Relaxed surfaces of HgMgSe2 (I-42d)

Miller indices refer to the conventional cell with roughly a = 6.0 Å, c = 12.0 Å. A slab's termination, or an adsorbate's site, needn't be the most stable one. Unless it was free, the lattice is the bulk crystal's, which may come from another functional.

A (114) slab (10 Hg, 10 Mg and 20 Se atoms), relaxed in r2SCAN+rVV10 with the first 12 atoms held:
40
Lattice="8.4999 0 0 4.2499 10.4469 0 0 0 26.75" pbc="T T F"
Hg 4.25 3.531 12.14
Mg 8.5 3.531 12.14
Se 4.315 6.196 12.102
Se 8.435 6.09 12.177
Se 10.56 9.69 13.337
Mg 6.375 7.026 13.375
Hg 10.625 7.026 13.375
Se 6.44 9.585 13.413
Mg 4.25 0.073 14.61
Hg 8.5 0.073 14.61
Se 4.185 2.632 14.648
Se 8.565 2.738 14.573
Se 8.561 2.821 7.092
Se 10.749 6.232 8.233
Se 6.398 6.39 8.182
Hg 8.593 0.747 8.378
Mg 1.753 3.882 8.686
Hg 6.778 4.022 8.862
Se 8.675 9.746 9.282
Mg 4.297 6.831 9.562
Hg 8.627 7.081 9.592
Se 4.319 9.409 10.06
Se 6.441 2.518 10.946
Se 2.069 2.634 10.87
Mg 10.551 10.347 10.871
Hg 6.882 10.314 10.962
Mg 2.133 3.744 15.827
Se 6.07 6.113 15.759
Se 10.31 6.27 15.886
Hg 6.384 3.355 15.992
Mg 3.962 7.287 16.548
Se 8.668 9.517 17.002
Se 4.501 9.66 17.162
Hg 7.721 6.623 17.62
Mg 6.564 0.284 17.686
Hg 2.96 0.943 17.752
Se 2.264 3.218 18.351
Se 6.264 2.626 18.507
Mg 8.414 3.821 19.054
Se 8.681 6.172 19.821

A (114) slab (16 Hg, 16 Mg and 32 Se atoms), relaxed in r2SCAN+rVV10 with the first 12 atoms held:
64
Lattice="8.4999 0 0 4.2499 10.4469 0 0 0 34.1626" pbc="T T F"
Mg 2.125 3.568 15.846
Hg 6.375 3.568 15.846
Se 6.31 6.233 15.808
Se 10.69 6.127 15.884
Se 8.565 9.727 17.043
Mg 4.25 7.062 17.081
Hg 8.5 7.062 17.081
Se 4.185 9.621 17.119
Hg 2.125 0.11 18.317
Mg 6.375 0.11 18.317
Se 2.06 2.775 18.279
Se 6.44 2.669 18.355
Se 8.515 2.903 7.172
Se 10.8 6.259 8.149
Se 6.364 6.386 8.122
Hg 8.604 0.836 8.463
Mg 1.717 3.947 8.748
Hg 6.717 4.073 9.005
Hg 8.644 7.26 9.244
Se 8.573 9.909 9.316
Mg 4.296 6.935 9.527
Se 4.29 9.471 10.118
Se 2.043 2.61 10.875
Mg 10.513 10.406 10.898
Se 6.394 2.571 11.061
Hg 6.91 10.164 11.188
Se 8.409 6.125 11.947
Hg 4.108 3.661 12.142
Se 4.309 6.276 12.055
Mg 8.527 3.561 12.167
Hg 10.507 6.886 13.328
Mg 6.428 6.96 13.346
Se 10.433 9.62 13.334
Se 6.355 9.542 13.595
Mg 4.207 0.103 14.643
Hg 8.277 0.095 14.61
Se 4.182 2.656 14.635
Se 8.563 2.737 14.584
Hg 4.26 3.617 19.542
Se 4.303 6.274 19.518
Mg 8.498 3.576 19.579
Se 8.481 6.14 19.563
Mg 6.424 7.078 20.712
Se 6.433 9.627 20.811
Se 10.67 9.8 20.764
Hg 10.631 7.109 20.852
Mg 4.282 0.056 21.965
Se 4.053 2.637 22.036
Se 8.511 2.854 22.053
Hg 0.098 0.197 22.159
Se 6.059 6.146 23.095
Mg 2.093 3.816 23.284
Se 10.306 6.347 23.335
Hg 6.211 3.37 23.386
Mg 3.988 7.359 23.912
Se 8.638 9.543 24.381
Se 4.496 9.697 24.665
Hg 7.648 6.62 25.009
Mg 6.525 0.3 25.094
Hg 2.951 0.985 25.136
Se 2.246 3.246 25.791
Se 6.224 2.645 25.906
Mg 8.378 3.83 26.449
Se 8.614 6.19 27.206

A (103) slab (16 Hg, 16 Mg and 32 Se atoms), relaxed in r2SCAN+rVV10 with the first 22 atoms held:
64
Lattice="11.2783 0 0 3.203 11.586 0 0 0 27.7526" pbc="T T F"
Mg 0.903 2.868 11.777
Mg 2.504 8.661 11.777
Se 3.297 3.67 12.197
Se 4.899 9.463 12.197
Mg 4.94 1.752 12.617
Mg 6.542 7.545 12.617
Se 7.286 2.663 13.088
Se 8.888 8.456 13.088
Hg 8.978 0.636 13.457
Hg 10.579 6.429 13.457
Se 11.422 1.615 13.876
Se 13.023 7.408 13.876
Hg 3.339 5.313 14.296
Hg 4.94 11.106 14.296
Se 4.23 0.39 14.664
Se 5.832 6.183 14.664
Mg 7.377 4.197 15.136
Mg 8.978 9.99 15.136
Se 9.771 4.998 15.555
Se 11.373 10.791 15.555
Mg 11.414 3.08 15.975
Mg 13.016 8.873 15.975
Se 12.619 10.358 7.099
Hg 3.626 9.7 7.522
Se 6.116 9.563 7.718
Se 4.251 3.715 7.829
Se 8.283 2.565 8.534
Se 9.692 8.255 8.627
Hg 2.368 2.406 8.651
Mg 5.88 2.053 8.855
Mg 7.291 7.655 8.917
Mg 9.501 0.366 9.009
Se 2.464 7.344 9.575
Mg 11.32 6.697 9.685
Se 0.686 1.108 9.888
Hg 3.947 5.315 10.145
Hg 5.861 10.672 10.083
Se 5.031 0.316 10.507
Se 6.528 5.973 10.595
Hg 8.195 3.733 10.835
Hg 9.848 9.665 10.831
Se 10.638 4.851 11.281
Se 12.261 10.702 11.292
Se 2.479 3.991 16.484
Se 4.088 9.838 16.455
Hg 3.993 1.769 16.94
Hg 5.652 7.718 16.896
Se 6.543 2.944 17.183
Se 8.202 8.702 17.219
Hg 10.04 6.729 17.622
Hg 7.985 0.722 17.672
Se 10.721 1.444 17.861
Mg 2.814 5.947 18.066
Se 12.345 7.741 18.179
Mg 4.358 11.113 18.746
Mg 6.737 4.849 18.814
Mg 8.355 10.554 18.916
Hg 9.927 3.412 19.1
Se 3.376 0.7 19.198
Se 4.974 6.542 19.153
Se 8.947 5.493 19.903
Se 10.385 11.568 20.059
Hg 12.577 10.387 20.272
Se 3.591 9.77 20.699

A (101) slab (12 Hg, 12 Mg and 24 Se atoms), relaxed in r2SCAN+rVV10:
48
Lattice="6.0103 0 0 0 13.553 0 0 0 30.481" pbc="T T F"
Se 4.808 12.039 7.265
Hg 4.986 9.711 7.983
Se 1.273 0.612 8.328
Se 4.265 7.321 8.367
Mg 2.93 12.206 8.931
Hg 3.05 2.178 8.985
Mg 5.772 5.835 9.619
Se 1.587 10.107 9.611
Se 4.86 3.49 10.107
Mg 0.116 1.225 10.532
Mg 3.03 8.209 10.454
Se 4.42 12.946 11.054
Se 1.67 6.129 11.195
Hg 0.16 10.976 11.574
Hg 3.027 3.986 12.214
Se 4.471 8.966 12.457
Se 1.501 1.918 12.586
Hg 0.057 7.032 13.163
Hg 3.172 13.369 13.316
Se 1.441 11.479 13.935
Se 4.676 4.846 14.043
Mg 0.079 2.761 14.54
Mg 3.066 9.578 14.52
Se 1.68 7.527 15.205
Se 4.685 0.751 15.276
Mg 3.084 5.518 15.941
Mg 0.061 12.254 15.961
Se 1.671 3.433 16.438
Se 4.446 10.353 16.546
Hg 0.167 8.463 17.165
Hg 3.062 1.247 17.318
Se 4.506 6.361 17.895
Se 1.466 12.866 18.024
Hg 0.022 4.293 18.267
Hg 3.165 10.856 18.907
Se 4.675 2.15 19.286
Se 1.415 8.886 19.427
Mg 3.121 7.054 19.949
Mg 0.025 0.07 20.027
Se 1.855 4.789 20.374
Mg 2.766 2.444 20.862
Se 4.592 11.725 20.87
Hg 0.045 6.101 21.496
Mg 5.935 9.626 21.55
Se 1.26 0.958 22.114
Se 4.278 7.667 22.153
Hg 1.981 12.121 22.498
Se 1.803 9.793 23.216
